Cubic NH4At from first principles

The starting structure is a guess, made by putting other elements into another crystal's structure, with its cell estimated from like compounds, by learned potentials and a fit to DFT's volumes.

Our DFT code relaxed the cell in HSE06, with our DFT code's soft PAW datasets, plane waves to 620 eV, Gaussian smearing of 0.02 eV. A copy was also relaxed with r2SCAN (our DFT code) and the machine-learned potential PET-MAD-S 1.6.

Computing times, on virtual CPUs of a shared AMD EPYC server
Method | k-points | One run
HSE06 (our DFT code) | 6×6×6 | 85 s on 2 CPUs
HSE06 (VASP) | 4×4×4 | not given
r2SCAN (our DFT code) | 6×6×6 | 22 s on 1 CPU
r2SCAN+D3(BJ) (our DFT code) | 6×6×6 | 18 s on 1 CPU
HISS (our DFT code) | 4×4×4 | 79 s on 1 CPU
PET-MAD-S 1.6 | n/a | under 1 s on 1 CPU
One run is the wall time to compute the 6-atom cell from scratch, at fixed geometry with those k-points, plus any analysis of its bands, orbitals and charges, which differs between methods. Semilocal runs correct the energies, forces and stresses of HSE06 (VASP) for a coarse k-mesh, and a single run's time leaves them out.

Spin-orbit coupling splits the 6p bands of At by 2 eV or more, so the gaps, masses and densities of states of a method without it are rough.

The crystal is cubic (P-43m). Its primitive cell in POSCAR format:
NH4At
1.0
0 0 -4.4628
0 -4.4628 0
-4.4628 0 0
H N At
4 1 1
Direct
0.8668 0.8668 0.8668
0.1332 0.1332 0.8668
0.8668 0.1332 0.1332
0.1332 0.8668 0.1332
0 0 0
0.5 0.5 0.5

At 0 K, PBEsol in our DFT code finds no imaginary vibration at the zone centre.

Property | HSE06 | r2SCAN | PET-MAD-S 1.6
Band gap (eV) | 3.23 | 2.91 | n/a
Formation energy (eV/atom) | −0.523 | −0.489 | −0.517
Volume per atom (Å³) | 14.81 | 14.56 | 14.66
Bulk modulus (GPa) | n/a | n/a | 12
Harmonic-mean electron mass (m_e) | n/a | 0.234 | n/a
Harmonic-mean hole mass (m_e) | n/a | 0.79 | n/a

In HSE06 the gap is indirect; the valence edge is mainly At p; the conduction edge is mainly At s and N s. Local-orbital LDA in the program CP2K disagrees on the harmonic-mean electron mass, giving 1.456 m_e.